Relaxed structures: In(101) on TiN(001) (rock salt structure)

The metal film is strained to fit the substrate, and the learned potential PET-MAD placed it. DFT then relaxed the substrate's upper half and the film's two nearest planes, with the rest of the film rigid.

The strained film alone (44 In atoms), relaxed in r2SCAN+rVV10:
44
Lattice="-5.9753 0 0 -2.9876 -17.9258 0 0 0 28.3357" pbc="T T F"
In -5.856 -10.787 14.746
In -5.863 -7.524 14.743
In -5.859 -4.259 14.743
In -5.845 -17.315 14.767
In -2.862 -15.645 14.763
In -5.847 -14.052 14.757
In -2.865 -12.382 14.772
In -2.872 -9.131 14.775
In -2.871 -5.888 14.774
In -2.862 -2.643 14.773
In -5.852 -0.99 14.751
In -7.689 -17.271 17.352
In -4.7 -15.677 17.354
In -7.688 -14.009 17.354
In -4.705 -12.414 17.352
In -7.69 -10.755 17.356
In -4.709 -9.148 17.352
In -1.716 -7.507 17.357
In -4.707 -5.881 17.352
In -1.713 -4.26 17.357
In -4.703 -2.612 17.351
In -1.711 -1.009 17.356
In -3.588 -17.307 19.849
In -6.576 -15.678 19.849
In -3.588 -14.048 19.849
In -6.576 -12.419 19.849
In -3.588 -10.789 19.849
In -6.576 -9.159 19.849
In -3.588 -7.53 19.849
In -6.576 -5.9 19.849
In -3.588 -4.271 19.849
In -0.601 -2.641 19.849
In -3.588 -1.011 19.849
In -5.386 -17.307 22.549
In -8.374 -15.678 22.549
In -5.386 -14.048 22.549
In -2.399 -12.419 22.549
In -5.386 -10.789 22.549
In -2.399 -9.159 22.549
In -5.386 -7.53 22.549
In -2.399 -5.9 22.549
In -5.386 -4.271 22.549
In -2.399 -2.641 22.549
In -5.386 -1.011 22.549

The substrate's slab alone (48 N and 48 Ti atoms), relaxed in r2SCAN+rVV10:
96
Lattice="-5.9753 0 0 -2.9876 -17.9258 0 0 0 28.3357" pbc="T T F"
N -5.976 -14.938 5.5
N -2.988 -14.938 5.5
N -5.976 -11.951 5.5
N -2.988 -11.951 5.5
N -5.976 -8.963 5.5
N -2.988 -8.963 5.5
N -5.976 -5.976 5.5
N -2.988 -5.976 5.5
N -5.976 -2.988 5.5
N -2.988 -2.988 5.5
N -2.988 0 5.5
N 0 0 5.5
Ti -7.469 -16.432 5.66
Ti -4.482 -16.432 5.66
Ti -7.469 -13.445 5.66
Ti -4.482 -13.445 5.66
Ti -7.469 -10.457 5.66
Ti -4.482 -10.457 5.66
Ti -4.482 -7.47 5.66
Ti -1.494 -7.47 5.66
Ti -4.482 -4.482 5.66
Ti -1.494 -4.482 5.66
Ti -4.482 -1.494 5.66
Ti -1.494 -1.494 5.66
N -7.469 -16.432 7.657
N -4.481 -16.432 7.657
Ti -5.975 -14.938 7.657
Ti -2.988 -14.938 7.657
N -7.469 -13.444 7.657
N -4.481 -13.444 7.657
Ti -5.975 -11.95 7.657
Ti -2.988 -11.95 7.657
N -7.469 -10.457 7.657
N -4.481 -10.457 7.657
Ti -5.975 -8.963 7.657
Ti -2.988 -8.963 7.657
N -4.481 -7.469 7.657
N -1.494 -7.469 7.657
Ti -5.975 -5.975 7.657
Ti -2.988 -5.975 7.657
N -4.481 -4.481 7.657
N -1.494 -4.481 7.657
Ti -5.975 -2.988 7.657
Ti -2.988 -2.988 7.657
N -4.481 -1.494 7.657
N -1.494 -1.494 7.657
Ti -2.988 0 7.657
Ti 0 0 7.657
Ti -7.469 -16.432 9.75
Ti -4.481 -16.432 9.75
N -5.975 -14.938 9.787
N -2.987 -14.938 9.787
Ti -7.469 -13.444 9.75
Ti -4.481 -13.444 9.75
N -5.975 -11.95 9.787
N -2.987 -11.95 9.787
Ti -7.469 -10.457 9.75
Ti -4.481 -10.457 9.75
N -5.975 -8.963 9.787
N -2.987 -8.963 9.787
Ti -4.481 -7.469 9.75
Ti -1.494 -7.469 9.75
N -5.975 -5.975 9.787
N -2.987 -5.975 9.787
Ti -4.481 -4.481 9.75
Ti -1.493 -4.481 9.75
N -5.975 -2.987 9.787
N -2.987 -2.987 9.787
Ti -4.481 -1.494 9.75
Ti -1.494 -1.494 9.75
N -2.987 0 9.787
N 0 0 9.787
Ti -5.975 -14.938 11.771
Ti -2.987 -14.938 11.771
Ti -5.975 -11.95 11.771
Ti -2.987 -11.95 11.771
Ti -5.975 -8.963 11.771
Ti -2.987 -8.963 11.771
Ti -5.975 -5.975 11.771
Ti -2.987 -5.975 11.771
Ti -5.975 -2.987 11.771
Ti -2.987 -2.987 11.771
Ti -2.987 0 11.771
Ti 0 0 11.771
N -7.469 -16.432 11.929
N -4.481 -16.432 11.929
N -7.469 -13.444 11.929
N -4.481 -13.444 11.929
N -7.469 -10.457 11.929
N -4.481 -10.457 11.929
N -4.481 -7.469 11.929
N -1.493 -7.469 11.929
N -4.481 -4.481 11.929
N -1.493 -4.481 11.929
N -4.481 -1.494 11.929
N -1.494 -1.494 11.929

The strained film alone (44 In atoms), relaxed in r2SCAN+rVV10:
44
Lattice="-5.9753 0 0 -2.9876 -17.9258 0 0 0 28.3357" pbc="T T F"
In -4.789 -17.338 14.469
In -7.777 -15.708 14.469
In -4.789 -14.078 14.469
In -7.777 -12.449 14.469
In -4.79 -10.819 14.469
In -1.802 -9.19 14.469
In -4.789 -7.56 14.469
In -1.802 -5.93 14.469
In -4.789 -4.301 14.469
In -1.802 -2.671 14.469
In -4.789 -1.041 14.469
In -6.621 -17.324 17.096
In -3.633 -15.694 17.096
In -6.621 -14.065 17.096
In -3.633 -12.435 17.096
In -6.621 -10.806 17.096
In -3.633 -9.176 17.096
In -6.621 -7.546 17.096
In -3.633 -5.917 17.096
In -6.621 -4.287 17.096
In -3.633 -2.658 17.096
In -0.646 -1.028 17.096
In -8.448 -17.355 19.593
In -5.461 -15.725 19.593
In -2.473 -14.095 19.593
In -5.461 -12.466 19.593
In -2.473 -10.836 19.593
In -5.461 -9.207 19.593
In -2.473 -7.577 19.593
In -5.461 -5.947 19.593
In -2.473 -4.318 19.593
In -5.461 -2.688 19.593
In -2.473 -1.059 19.593
In -4.271 -17.355 22.292
In -7.259 -15.725 22.292
In -4.271 -14.095 22.292
In -7.259 -12.466 22.292
In -4.271 -10.836 22.292
In -7.259 -9.207 22.292
In -4.271 -7.577 22.292
In -1.284 -5.947 22.292
In -4.271 -4.318 22.292
In -1.284 -2.688 22.292
In -4.271 -1.059 22.292
